Relaxed surfaces of Ca2MgO3 (P-3m1)

Miller indices refer to the conventional cell with roughly a = 3.2 Å, c = 8.0 Å. A slab's termination, or an adsorbate's site, needn't be the most stable one. Unless it was free, the lattice is the bulk crystal's, which may come from another functional.

A (10-12) slab (10 Ca, 5 Mg and 15 O atoms), relaxed in r2SCAN:
30
Lattice="3.257 0 0 0 9.7881 0 0 0 24.427" pbc="T T F"
Ca 1.628 1.572 7.489
O 0 3.294 7.536
Ca 1.628 5.005 7.574
O 0 9.615 7.607
O 0 6.668 7.767
Mg 1.628 8.104 7.834
O 1.628 1.659 9.846
Ca 0 3.354 9.887
Mg 0 6.506 9.936
O 1.628 8.025 9.894
Ca 0 9.754 9.886
O 1.628 5.04 9.955
O 0 6.391 12.147
O 0 0.017 12.213
Ca 1.628 1.732 12.23
Mg 1.628 4.911 12.213
Ca 1.628 8.091 12.197
O 0 3.431 12.28
Ca 0 0.069 14.541
O 1.628 1.798 14.533
Mg 0 3.317 14.491
O 1.628 4.783 14.472
Ca 0 6.469 14.54
O 1.628 8.163 14.58
Mg 1.628 1.718 16.593
O 0 3.154 16.66
O 0 0.208 16.82
Ca 1.628 4.818 16.853
O 0 6.528 16.891
Ca 1.628 8.25 16.938
